Relaxed point defects in GaInO3 (C2/m)

Each is one defect in a periodic cell, named by the atoms that it adds and removes. Nearby atoms may have rearranged, and its site needn't be the most stable one. Unless it was free, the lattice is the bulk crystal's, which may come from another functional.

Ga in place of one O atom (Ga19In18O53, charge +3), loosely relaxed in r2SCAN:
90
Lattice="0 9.6787 0 7.7469 4.8393 -5.8663 -11.7266 0 -5.9264" pbc="T T T"
Ga -5.466 4.834 -10.552
Ga -5.358 8.052 -10.564
Ga -5.359 11.298 -10.563
O -4.495 6.417 -10.305
O -4.491 12.932 -10.306
O -4.506 9.675 -10.176
In -2.345 9.674 -9.98
In -2.386 12.925 -9.953
In -2.389 6.424 -9.949
O -0.236 9.678 -9.267
O -6.765 4.837 -9.21
O -0.263 6.402 -9.245
O -6.71 8.053 -9.23
O -6.71 11.302 -9.229
O -0.263 12.955 -9.248
O -2.436 8.028 -8.464
O -2.436 11.325 -8.463
O -2.52 4.834 -8.444
In -6.446 9.678 -7.907
In -0.314 8.049 -7.774
In -0.315 11.31 -7.774
In -6.887 3.213 -7.709
In -6.885 6.463 -7.71
In -0.389 4.84 -7.633
O 1.747 4.837 -7.399
O 1.789 8.077 -7.357
O 1.788 11.277 -7.359
O -4.749 3.167 -7.345
O -4.748 6.507 -7.346
O -4.519 9.677 -7.26
Ga -3.888 4.837 -7.129
Ga 2.651 6.436 -7.096
Ga -3.653 8.022 -7.066
Ga 2.721 9.677 -7.087
Ga -3.653 11.333 -7.064
Ga 2.652 12.916 -7.097
O -0.8 9.679 -6.519
O -7.376 1.387 -6.423
O -0.648 3.179 -6.372
O -7.221 4.839 -6.429
O -0.647 6.502 -6.37
O -7.368 8.289 -6.425
O 5.658 4.835 -6.348
O 5.72 8.122 -6.329
Ga -8.835 9.676 -6.296
O 5.719 11.224 -6.328
O -9.788 3.175 -5.408
O -3.301 4.838 -5.398
O 3.199 6.434 -5.352
O -9.786 6.491 -5.408
O 3.198 12.919 -5.352
O -3.146 8.071 -5.312
O 3.234 9.677 -5.317
O -3.142 11.283 -5.311
Ga -0.261 9.683 -4.828
Ga -6.66 1.596 -4.657
Ga -6.648 4.841 -4.691
Ga -6.657 8.085 -4.658
Ga -0.168 3.202 -4.602
Ga -0.169 6.482 -4.6
O -5.761 3.198 -4.488
O -5.76 6.483 -4.487
O -5.728 9.681 -4.477
O 0.722 4.842 -4.351
O 0.743 8.167 -4.279
O 0.743 11.198 -4.286
In -3.614 3.233 -4.065
In -3.613 6.442 -4.065
In 2.918 8.047 -4.072
In -3.641 9.677 -4.051
In 2.916 11.305 -4.072
In 2.844 4.836 -4.024
O -1.514 3.211 -3.312
O -1.514 6.463 -3.311
O -1.227 9.675 -3.181
O -3.759 1.59 -2.557
O -3.732 4.837 -2.561
O -3.758 8.085 -2.558
O 2.752 3.175 -2.516
O 2.752 6.497 -2.517
O 2.628 9.676 -2.381
Ga 0.717 9.666 -2.331
In -1.593 4.834 -1.836
In -1.742 1.656 -1.723
In -1.743 8.013 -1.721
O 0.404 1.6 -1.442
O 0.519 4.83 -1.441
O 0.402 8.057 -1.44
Ga 1.382 3.183 -1.234
Ga 1.383 6.477 -1.233

Ga in place of one O atom (Ga19In18O53, charge +5), loosely relaxed in r2SCAN:
90
Lattice="0 9.6787 0 7.7469 4.8393 -5.8663 -11.7266 0 -5.9264" pbc="T T T"
Ga -5.354 4.84 -10.598
Ga -5.432 8.079 -10.62
Ga -5.368 11.315 -10.59
O -4.47 9.68 -10.362
O -4.466 6.483 -10.341
O -4.417 12.917 -10.292
In -2.38 6.592 -10.13
In -2.274 12.834 -10.115
In -2.409 9.671 -9.974
O -6.791 8.065 -9.353
O -6.707 4.86 -9.294
O -6.712 11.268 -9.272
O -0.351 6.394 -9.236
O -0.331 9.699 -9.232
O -0.157 13.006 -9.246
O -2.46 8.051 -8.498
O -2.339 11.718 -8.281
In -6.91 3.23 -7.936
In -6.902 6.519 -7.863
In -6.938 9.591 -7.861
In -0.25 11.306 -7.778
In -0.07 4.862 -7.718
In -0.393 8.072 -7.662
O -4.733 6.481 -7.524
O -4.782 9.544 -7.534
O -4.573 3.228 -7.421
O 1.931 4.82 -7.351
O 1.775 8.054 -7.436
O 1.806 11.335 -7.398
Ga -3.774 8.032 -7.165
Ga 2.746 6.481 -7.073
Ga 2.654 9.689 -7.09
Ga 2.836 12.877 -7.097
Ga -2.675 3.014 -6.677
Ga -4.785 11.139 -6.698
Ga -4.765 4.932 -6.603
O -6.681 1.62 -6.471
O -6.691 4.807 -6.474
O -0.753 6.38 -6.466
O -0.848 3.303 -6.379
O 5.834 4.829 -6.409
O -7.237 8.055 -6.444
O 5.751 8.067 -6.428
O -0.719 9.743 -6.442
O 5.801 11.316 -6.398
O -9.543 3.309 -5.498
O -3.312 4.602 -5.506
O -9.641 6.362 -5.437
O 3.267 6.482 -5.352
O -3.292 8.046 -5.405
O -9.716 9.716 -5.356
O 3.184 9.675 -5.363
O -3.415 11.406 -5.446
O 3.31 12.891 -5.351
Ga -0.18 6.441 -4.702
Ga -6.579 8.073 -4.738
Ga -0.169 9.701 -4.692
Ga -6.706 1.6 -4.573
Ga -0.169 3.255 -4.574
Ga -6.738 4.835 -4.588
O 0.759 4.841 -4.484
O -5.691 6.4 -4.506
O 0.699 8.063 -4.46
O -5.68 9.716 -4.467
O -5.801 3.225 -4.39
O 0.726 11.33 -4.442
In 2.881 4.848 -4.126
In -3.544 6.445 -4.06
In 2.798 8.067 -4.081
In 2.852 11.29 -4.098
In -3.547 9.646 -4.04
In -3.73 3.227 -3.816
O -1.564 3.233 -3.364
O -1.49 6.419 -3.383
O -1.482 9.704 -3.373
O 2.775 3.234 -2.566
O 2.763 6.422 -2.559
O -3.655 8.042 -2.583
O -3.708 1.557 -2.547
O -3.753 4.902 -2.543
O 2.737 9.707 -2.537
In -1.568 1.61 -1.818
In -1.606 4.855 -1.807
In -1.546 8.064 -1.844
O 0.517 4.833 -1.524
O 0.55 1.631 -1.443
O 0.569 8.053 -1.449
Ga 1.438 3.253 -1.262
Ga 1.439 6.42 -1.25
Ga 1.419 9.683 -1.214

Ga in place of one O atom (Ga19In18O53, charge -1), loosely relaxed in r2SCAN:
90
Lattice="0 9.6787 0 7.7469 4.8393 -5.8663 -11.7266 0 -5.9264" pbc="T T T"
Ga -5.41 4.85 -10.578
Ga -5.409 8.049 -10.577
Ga -5.251 11.29 -10.567
O -4.487 6.449 -10.307
O -4.452 9.645 -10.326
O -4.451 12.935 -10.325
In -2.393 6.449 -9.96
In -2.346 9.672 -9.97
In -2.345 12.906 -9.968
O -6.702 4.846 -9.256
O -6.702 8.055 -9.256
O -0.283 6.45 -9.243
O -0.269 9.696 -9.214
O -6.573 11.29 -9.234
O -0.268 12.885 -9.212
O -2.499 4.835 -8.47
O -2.501 8.063 -8.473
O -2.501 11.29 -8.453
In -6.853 6.449 -7.765
In -6.83 3.255 -7.705
In -0.397 4.845 -7.716
In -0.397 8.057 -7.721
In -6.829 9.645 -7.706
In -0.415 11.29 -7.638
O -4.711 3.228 -7.397
O 1.72 4.851 -7.358
O -4.718 6.451 -7.404
O 1.718 8.053 -7.354
O -4.711 9.671 -7.398
O 1.719 11.293 -7.172
Ga -3.811 4.844 -7.142
Ga 2.66 6.452 -7.057
Ga -3.81 8.057 -7.141
Ga 2.656 9.652 -7.092
Ga -3.819 11.288 -7.128
Ga 2.658 12.934 -7.094
O -7.175 1.609 -6.431
O -0.839 3.272 -6.412
O -7.153 4.876 -6.395
O 5.947 4.885 -6.431
O -0.885 6.452 -6.447
O -7.153 8.024 -6.395
O 5.953 8.01 -6.431
O -0.853 9.628 -6.419
O 5.777 11.291 -6.341
O 3.551 9.478 -5.505
O 3.548 13.104 -5.504
O -9.803 3.205 -5.425
O -3.338 4.842 -5.384
O -9.812 6.449 -5.425
O -3.339 8.059 -5.382
O -9.799 9.694 -5.423
O -3.357 11.29 -5.367
O 3.265 6.451 -5.341
Ga -6.695 1.61 -4.677
Ga -0.285 6.455 -4.707
Ga -0.22 9.573 -4.661
Ga -0.223 3.342 -4.647
Ga -6.675 4.855 -4.649
Ga -6.674 8.047 -4.648
O 0.722 4.962 -4.499
O 0.719 7.95 -4.494
O -5.806 3.225 -4.386
O -5.803 9.676 -4.388
In 3.333 11.289 -4.372
O -5.783 6.451 -4.302
In -3.694 3.236 -4.071
In 2.825 4.815 -4.054
In -3.655 6.45 -4.076
In 2.825 8.085 -4.056
In -3.69 9.667 -4.071
Ga 1.015 11.297 -3.842
O -1.656 9.584 -3.352
O -1.661 3.319 -3.35
O -1.569 6.45 -3.34
O -3.81 4.869 -2.565
O -3.807 8.035 -2.565
O -3.793 1.612 -2.538
O 2.77 6.45 -2.544
O 2.876 3.432 -2.408
O 2.876 9.468 -2.411
In -1.652 1.609 -1.936
O 0.638 1.605 -1.788
In -1.685 4.844 -1.809
In -1.677 8.056 -1.815
O 0.479 4.857 -1.531
O 0.482 8.042 -1.527
Ga 1.462 3.292 -1.257
Ga 1.418 6.448 -1.27
Ga 1.467 9.606 -1.254

Ga in place of one O atom (Ga19In18O53, charge -3), loosely relaxed in r2SCAN:
90
Lattice="0 9.6787 0 7.7469 4.8393 -5.8663 -11.7266 0 -5.9264" pbc="T T T"
Ga -5.498 8.12 -10.606
Ga -5.448 11.288 -10.584
Ga -5.342 4.847 -10.512
O -4.607 6.538 -10.496
O -4.525 12.861 -10.393
O -4.524 9.686 -10.348
In -2.298 6.486 -10.16
In -2.216 12.896 -10.124
In -2.389 9.681 -9.934
O -6.8 8.12 -9.27
O -0.204 9.68 -9.264
O -6.787 11.251 -9.275
O -0.093 12.792 -9.266
O -6.758 4.837 -9.245
O -0.069 6.537 -9.227
Ga -2.817 4.889 -8.368
O -2.422 8.24 -8.362
O -2.429 11.197 -8.404
In -6.929 3.16 -7.766
In -6.916 6.517 -7.773
In -0.37 4.826 -7.727
In -0.355 8.054 -7.729
In -6.868 9.683 -7.68
In -0.348 11.291 -7.725
O 1.772 4.839 -7.396
O 1.794 8.083 -7.353
O -4.747 9.68 -7.358
O 1.801 11.269 -7.363
O -4.957 2.927 -7.169
O -4.939 6.724 -7.188
Ga 2.652 6.456 -7.14
Ga -3.764 8.104 -7.113
Ga 2.72 9.676 -7.122
Ga -3.755 11.249 -7.12
Ga 2.652 12.901 -7.139
Ga -4.489 4.807 -6.871
O -6.691 4.838 -6.453
O -7.356 1.607 -6.405
O -0.518 3.182 -6.353
O -0.583 6.478 -6.358
O -7.343 8.07 -6.413
O 5.651 8.111 -6.423
O -0.604 9.676 -6.395
O 5.704 11.277 -6.402
O 5.753 4.823 -6.347
O -9.597 9.66 -5.64
O -9.692 3.323 -5.481
O -9.7 6.369 -5.471
O 3.212 6.457 -5.391
O -3.153 8.085 -5.365
O 3.274 9.675 -5.39
O -3.137 11.271 -5.373
O 3.207 12.904 -5.39
O -3.486 4.83 -5.307
Ga -6.612 1.628 -4.726
Ga -6.595 8.047 -4.738
Ga -0.116 3.21 -4.6
Ga -6.556 4.839 -4.591
Ga -0.126 6.464 -4.617
Ga -0.171 9.681 -4.636
O -5.69 9.678 -4.526
O -5.687 3.205 -4.37
O -5.681 6.469 -4.377
O 0.771 4.842 -4.324
O 0.761 8.086 -4.339
O 0.771 11.266 -4.319
In -3.576 3.191 -4.066
In 2.899 4.841 -4.096
In -3.579 6.478 -4.073
In 2.867 8.077 -4.095
In -3.584 9.68 -4.084
In 2.882 11.279 -4.103
O -1.48 3.214 -3.325
O -1.485 6.46 -3.334
O -1.484 9.684 -3.304
O -3.728 1.592 -2.552
O 2.739 3.25 -2.552
O -3.71 4.84 -2.556
O -3.732 8.082 -2.554
O 2.749 9.685 -2.618
O 2.741 6.432 -2.548
In -1.644 1.61 -1.753
In -1.638 4.848 -1.845
In -1.643 8.072 -1.787
O 0.488 1.632 -1.504
O 0.472 4.838 -1.488
O 0.488 8.043 -1.524
Ga 1.394 3.236 -1.257
Ga 1.393 6.443 -1.25
Ga 1.41 9.674 -1.343

Ga in place of one O atom (Ga19In18O53, charge +2, atomic moments summing to 0.7 μB), loosely relaxed in r2SCAN:
90
Lattice="0 9.6787 0 7.7469 4.8393 -5.8663 -11.7266 0 -5.9264" pbc="T T T"
Ga -5.46 4.838 -10.569
Ga -5.359 8.042 -10.593
Ga -5.36 11.312 -10.594
O -4.464 6.412 -10.331
O -4.464 12.943 -10.334
O -4.506 9.678 -10.231
In -2.357 9.676 -9.979
In -2.403 6.472 -9.83
In -2.408 12.877 -9.824
O -6.7 8.005 -9.267
O -6.699 11.351 -9.267
O -6.758 4.838 -9.231
O -0.251 6.449 -9.191
O -0.269 9.678 -9.227
O -0.257 12.91 -9.199
O -2.531 4.834 -8.401
O -2.482 8.08 -8.418
O -2.483 11.27 -8.414
In -6.681 9.678 -7.974
In -6.914 3.213 -7.713
In -6.914 6.464 -7.713
In -0.348 8.073 -7.674
In -0.348 11.283 -7.676
In -0.371 4.839 -7.642
O -4.788 3.188 -7.384
O 1.753 4.838 -7.372
O -4.789 6.482 -7.383
O 1.777 8.065 -7.395
O 1.776 11.291 -7.396
O -4.705 9.673 -7.322
Ga -3.911 4.836 -7.107
Ga 2.669 6.443 -7.114
Ga -3.792 8.052 -7.095
Ga 2.694 9.678 -7.143
Ga -3.794 11.294 -7.092
Ga 2.669 12.913 -7.115
O -0.726 3.213 -6.382
O -7.259 4.839 -6.42
O 5.756 4.835 -6.39
O -0.729 6.463 -6.381
O 5.795 8.071 -6.385
O -0.753 9.679 -6.4
O 5.793 11.279 -6.386
O -7.374 1.404 -6.345
O -7.372 8.271 -6.345
Ga -8.695 9.678 -5.852
O -9.799 3.16 -5.385
O -3.319 4.836 -5.393
O 3.24 6.418 -5.377
O -9.803 6.516 -5.383
O -3.264 8.054 -5.362
O 3.284 9.678 -5.423
O -3.264 11.299 -5.36
O 3.239 12.936 -5.377
Ga -6.697 4.838 -4.671
Ga -0.181 9.678 -4.67
Ga -6.621 1.613 -4.59
Ga -0.175 3.215 -4.636
Ga -0.174 6.459 -4.637
Ga -6.619 8.063 -4.592
O -5.763 3.229 -4.482
O -5.762 6.447 -4.48
O 0.732 4.837 -4.37
O 0.753 8.076 -4.412
O -5.726 9.678 -4.39
O 0.753 11.28 -4.41
In 2.894 8.054 -4.154
In 2.894 11.3 -4.153
In -3.616 3.234 -4.067
In -3.614 6.44 -4.069
In -3.586 9.676 -4.068
In 2.85 4.837 -4.038
O -1.515 3.225 -3.34
O -1.515 6.446 -3.341
O -1.493 9.677 -3.335
O 2.821 9.677 -2.701
O -3.756 1.614 -2.566
O -3.726 4.837 -2.579
O -3.756 8.06 -2.566
O 2.755 3.186 -2.524
O 2.755 6.488 -2.524
In -1.68 1.616 -1.827
In -1.605 4.836 -1.842
In -1.682 8.055 -1.828
O 0.452 8.039 -1.556
Ga 1.291 9.669 -1.597
O 0.456 1.624 -1.55
O 0.525 4.834 -1.439
Ga 1.407 3.209 -1.226
Ga 1.406 6.459 -1.225

Ga in place of one O atom (Ga19In18O53, charge +4, atomic moments summing to 0.7 μB), loosely relaxed in r2SCAN:
90
Lattice="0 9.6787 0 7.7469 4.8393 -5.8663 -11.7266 0 -5.9264" pbc="T T T"
Ga -5.484 4.831 -10.577
Ga -5.372 8.043 -10.593
Ga -5.377 11.297 -10.593
O -4.503 6.411 -10.321
O -4.504 12.93 -10.323
O -4.538 9.672 -10.121
In -2.344 9.673 -9.969
In -2.45 6.498 -9.839
In -2.449 12.851 -9.844
O -0.308 6.388 -9.275
O -0.235 9.679 -9.27
O -0.309 12.97 -9.277
O -6.763 4.835 -9.221
O -6.713 8.037 -9.246
O -6.716 11.31 -9.245
O -2.545 4.835 -8.465
O -2.432 8.07 -8.414
O -2.434 11.281 -8.417
In -6.319 9.674 -8.003
In -0.295 8.056 -7.769
In -0.298 11.304 -7.77
In -6.877 3.216 -7.731
In -6.877 6.454 -7.732
In -0.384 4.842 -7.639
O -4.737 3.155 -7.354
O 1.743 4.839 -7.409
O -4.736 6.518 -7.355
O 1.795 8.072 -7.356
O 1.794 11.284 -7.36
O -4.494 9.675 -7.172
Ga -3.908 4.837 -7.115
Ga 2.659 6.431 -7.093
Ga 2.724 9.679 -7.087
Ga 2.657 12.925 -7.092
Ga -3.636 8.018 -7.007
Ga -3.637 11.334 -7.01
Ga -8.695 9.675 -6.495
O -0.797 9.68 -6.519
O -7.351 1.382 -6.449
O -0.669 3.181 -6.39
O -7.211 4.837 -6.442
O 5.654 4.836 -6.369
O -0.663 6.503 -6.385
O 5.718 8.128 -6.35
O -7.347 8.294 -6.449
O 5.713 11.217 -6.351
O -9.797 3.152 -5.379
O -3.318 4.839 -5.393
O 3.208 6.419 -5.351
O -9.794 6.514 -5.38
O 3.205 12.933 -5.351
O -3.121 8.07 -5.267
O 3.231 9.677 -5.317
O -3.121 11.285 -5.27
Ga -0.26 9.688 -4.831
Ga -6.671 1.596 -4.656
Ga -6.65 4.84 -4.7
Ga -6.67 8.084 -4.654
Ga -0.176 3.207 -4.619
Ga -0.175 6.486 -4.613
O -5.771 3.191 -4.5
O -5.77 6.489 -4.499
O -5.753 9.68 -4.465
O 0.712 4.846 -4.36
O 0.738 8.162 -4.281
O 0.735 11.215 -4.293
In 2.908 8.033 -4.095
In 2.903 11.318 -4.094
In -3.622 3.238 -4.048
In 2.828 4.836 -4.014
In -3.622 6.439 -4.045
In -3.674 9.678 -4.035
O -1.508 3.213 -3.315
O -1.508 6.465 -3.312
O -1.195 9.676 -3.165
O -3.757 1.591 -2.553
O -3.733 4.837 -2.561
O -3.759 8.086 -2.552
O 2.753 3.168 -2.51
O 2.753 6.503 -2.51
O 2.606 9.674 -2.447
Ga 0.691 9.663 -2.333
In -1.578 4.835 -1.856
In -1.735 1.66 -1.738
In -1.741 8.011 -1.733
O 0.426 1.586 -1.408
O 0.53 4.829 -1.403
O 0.42 8.068 -1.406
Ga 1.393 3.178 -1.219
Ga 1.392 6.48 -1.217

Ga in place of one O atom (Ga19In18O53, charge -2, atomic moments summing to 0.7 μB), loosely relaxed in r2SCAN:
90
Lattice="0 9.6787 0 7.7469 4.8393 -5.8663 -11.7266 0 -5.9264" pbc="T T T"
Ga -5.437 8.079 -10.579
Ga -5.439 11.275 -10.578
Ga -5.31 4.837 -10.495
O -4.493 6.512 -10.383
O -4.501 12.841 -10.366
O -4.509 9.678 -10.336
In -2.244 6.466 -10.155
In -2.24 12.9 -10.167
In -2.391 9.68 -9.937
O -0.14 6.543 -9.277
O -6.778 8.103 -9.28
O -0.231 9.682 -9.259
O -6.781 11.249 -9.279
O -0.139 12.82 -9.277
O -6.742 4.842 -9.245
O -2.447 8.12 -8.431
O -2.444 11.233 -8.427
Ga -2.819 4.833 -8.295
In -6.925 3.158 -7.78
In -6.932 6.522 -7.774
In -0.346 4.845 -7.718
In -0.354 8.061 -7.73
In -6.85 9.679 -7.703
In -0.354 11.305 -7.728
O 1.776 4.844 -7.404
O 1.784 8.081 -7.357
O -4.722 9.676 -7.374
O 1.786 11.279 -7.363
O -4.953 2.935 -7.163
O -4.951 6.731 -7.186
Ga 2.663 6.461 -7.136
Ga -3.76 8.095 -7.115
Ga 2.706 9.681 -7.124
Ga -3.758 11.253 -7.115
Ga 2.66 12.902 -7.138
Ga -4.548 4.834 -6.839
O -7.351 1.599 -6.42
O -0.577 3.193 -6.361
O -6.68 4.838 -6.447
O -0.593 6.495 -6.362
O -7.355 8.084 -6.416
O 5.722 8.079 -6.395
O -0.646 9.681 -6.413
O 5.724 11.28 -6.395
O 5.809 4.839 -6.329
O -9.635 9.692 -5.626
O -9.7 3.314 -5.474
O -9.697 6.367 -5.479
O 3.223 6.457 -5.392
O -3.156 8.083 -5.37
O 3.27 9.681 -5.397
O -3.148 11.276 -5.37
O 3.215 12.905 -5.393
O -3.51 4.84 -5.298
Ga -6.614 1.63 -4.741
Ga -6.611 8.055 -4.739
Ga -0.178 9.682 -4.654
Ga -0.131 3.216 -4.612
Ga -6.572 4.842 -4.579
Ga -0.134 6.471 -4.616
O -5.702 9.684 -4.514
O -5.708 3.206 -4.35
O -5.704 6.476 -4.358
O 0.767 4.844 -4.348
O 0.762 8.093 -4.348
O 0.761 11.271 -4.348
In -3.585 3.195 -4.059
In 2.899 4.841 -4.1
In -3.583 6.483 -4.056
In 2.877 8.08 -4.105
In -3.588 9.681 -4.085
In 2.876 11.282 -4.106
O -1.486 3.222 -3.325
O -1.486 6.462 -3.325
O -1.484 9.68 -3.312
O -3.725 1.595 -2.551
O 2.743 3.251 -2.556
O 2.74 6.433 -2.556
O -3.727 8.088 -2.551
O 2.763 9.681 -2.62
O -3.713 4.838 -2.543
In -1.632 1.605 -1.78
In -1.641 4.84 -1.828
In -1.632 8.076 -1.782
O 0.498 1.635 -1.515
O 0.476 4.839 -1.497
O 0.499 8.05 -1.51
Ga 1.415 9.682 -1.36
Ga 1.395 3.239 -1.261
Ga 1.39 6.441 -1.262

In in place of one O atom (Ga18In19O53, charge +1), loosely relaxed in r2SCAN:
90
Lattice="0 9.6787 0 7.7469 4.8393 -5.8663 -11.7266 0 -5.9264" pbc="T T T"
Ga -5.477 4.839 -10.575
Ga -5.368 8.047 -10.596
Ga -5.371 11.304 -10.596
O -4.495 6.415 -10.332
O -4.503 9.677 -10.25
O -4.495 12.939 -10.339
In -2.354 9.673 -10.001
In -2.441 6.452 -9.769
In -2.455 12.89 -9.761
O -6.699 8.007 -9.271
O -6.696 11.349 -9.268
O -6.763 4.836 -9.226
O -0.208 6.475 -9.165
O -0.273 9.679 -9.237
O -0.226 12.891 -9.19
O -2.491 8.091 -8.415
O -2.492 11.254 -8.41
O -2.522 4.823 -8.296
In -6.719 9.676 -7.955
In -6.907 3.212 -7.712
In -6.904 6.463 -7.714
In -0.345 8.075 -7.673
In -0.346 11.284 -7.681
In -0.368 4.841 -7.643
O -4.781 3.19 -7.381
O 1.754 4.837 -7.364
O -4.777 6.473 -7.381
O 1.783 8.068 -7.389
O 1.78 11.289 -7.394
O -4.718 9.672 -7.34
Ga 2.704 9.679 -7.153
Ga -3.916 4.831 -7.058
Ga 2.666 6.442 -7.11
Ga -3.808 8.058 -7.096
Ga -3.809 11.285 -7.092
Ga 2.666 12.913 -7.11
O -7.265 1.47 -6.36
O -0.72 3.212 -6.381
O -7.249 4.838 -6.413
O 5.734 4.836 -6.394
O -0.727 6.467 -6.373
O 5.78 8.075 -6.388
O -7.258 8.201 -6.363
O -0.765 9.681 -6.407
O 5.77 11.272 -6.385
In -8.831 9.677 -5.749
O 3.318 9.68 -5.451
O -9.823 3.14 -5.387
O -3.306 4.834 -5.359
O 3.242 6.406 -5.376
O -9.834 6.538 -5.38
O -3.274 8.053 -5.364
O -3.271 11.299 -5.362
O 3.241 12.948 -5.376
Ga -6.689 4.837 -4.667
Ga -0.183 9.683 -4.679
Ga -6.592 1.626 -4.584
Ga -0.174 3.215 -4.635
Ga -0.172 6.467 -4.631
Ga -6.587 8.05 -4.59
O -5.74 3.246 -4.457
O -5.74 6.43 -4.455
O 0.729 4.84 -4.365
O 0.761 8.084 -4.447
O -5.714 9.678 -4.375
O 0.76 11.28 -4.449
In 2.907 8.056 -4.177
In 2.905 11.3 -4.173
In -3.607 3.23 -4.055
In -3.606 6.442 -4.06
In -3.583 9.676 -4.07
In 2.843 4.837 -4.017
O -1.517 3.228 -3.345
O -1.521 6.442 -3.346
O -1.499 9.676 -3.347
O 2.821 9.678 -2.789
O -3.757 1.61 -2.562
O -3.713 4.837 -2.576
O -3.76 8.064 -2.564
O 2.755 3.185 -2.521
O 2.755 6.486 -2.519
In -1.685 1.617 -1.826
In -1.596 4.836 -1.841
In -1.696 8.052 -1.825
O 0.408 7.999 -1.657
O 0.425 1.642 -1.65
Ga 1.284 9.652 -1.634
O 0.527 4.829 -1.436
Ga 1.389 3.187 -1.233
Ga 1.391 6.471 -1.23

In in place of one O atom (Ga18In19O53, charge +3), loosely relaxed in r2SCAN:
90
Lattice="0 9.6787 0 7.7469 4.8393 -5.8663 -11.7266 0 -5.9264" pbc="T T T"
Ga -5.478 4.834 -10.542
Ga -5.358 8.064 -10.544
Ga -5.357 11.287 -10.545
O -4.518 6.418 -10.283
O -4.515 12.932 -10.283
O -4.486 9.676 -10.184
In -2.335 9.674 -9.991
In -2.434 6.445 -9.863
In -2.431 12.905 -9.867
O -0.234 9.675 -9.288
O -0.268 12.954 -9.251
O -6.774 4.835 -9.201
O -0.269 6.397 -9.248
O -6.71 8.062 -9.224
O -6.709 11.292 -9.224
O -2.509 4.833 -8.382
O -2.449 8.05 -8.438
O -2.45 11.302 -8.44
In -6.518 9.676 -7.856
In -0.307 8.042 -7.798
In -0.308 11.31 -7.8
In -6.879 3.21 -7.707
In -6.878 6.464 -7.709
In -0.372 4.836 -7.626
O 1.759 4.833 -7.409
O 1.791 8.074 -7.363
O 1.789 11.273 -7.366
O -4.739 3.177 -7.328
O -4.737 6.504 -7.328
O -4.559 9.68 -7.259
Ga -3.88 4.841 -7.085
Ga 2.659 6.435 -7.103
Ga 2.726 9.675 -7.108
Ga 2.66 12.91 -7.104
Ga -3.677 8.041 -7.046
Ga -3.679 11.322 -7.048
O -0.846 9.676 -6.579
O -7.354 1.444 -6.428
O -0.631 3.162 -6.372
O -7.224 4.838 -6.426
O -0.629 6.51 -6.372
O -7.346 8.227 -6.429
O 5.667 4.834 -6.345
O 5.76 8.115 -6.326
In -9.129 9.676 -6.252
O 5.762 11.233 -6.327
O -9.814 3.151 -5.397
O -3.27 4.837 -5.366
O 3.195 6.424 -5.357
O -9.813 6.516 -5.398
O 3.272 9.675 -5.359
O 3.191 12.923 -5.357
O -3.141 8.083 -5.298
O -3.14 11.27 -5.3
Ga -0.347 9.679 -4.891
Ga -6.666 1.602 -4.666
Ga -6.632 4.838 -4.697
Ga -6.661 8.071 -4.667
Ga -0.161 3.189 -4.602
Ga -0.157 6.488 -4.603
O -5.747 3.197 -4.471
O -5.744 6.477 -4.469
O -5.744 9.677 -4.477
O 0.72 4.837 -4.361
O 0.719 8.21 -4.294
O 0.718 11.146 -4.292
In -3.601 3.224 -4.051
In -3.598 6.449 -4.05
In 2.935 8.05 -4.102
In 2.935 11.298 -4.1
In 2.837 4.834 -4.013
In -3.667 9.677 -4.029
O -1.487 3.195 -3.296
O -1.486 6.475 -3.298
O -1.257 9.674 -3.21
O -3.708 4.835 -2.559
O -3.736 1.59 -2.543
O 2.749 3.17 -2.527
O 2.749 6.501 -2.529
O -3.736 8.081 -2.543
Ga 0.705 9.674 -2.535
O 2.631 9.676 -2.542
In -1.581 4.835 -1.828
In -1.701 1.646 -1.71
In -1.701 8.022 -1.712
O 0.477 1.535 -1.442
O 0.538 4.834 -1.448
O 0.475 8.132 -1.446
Ga 1.387 3.176 -1.236
Ga 1.389 6.493 -1.237
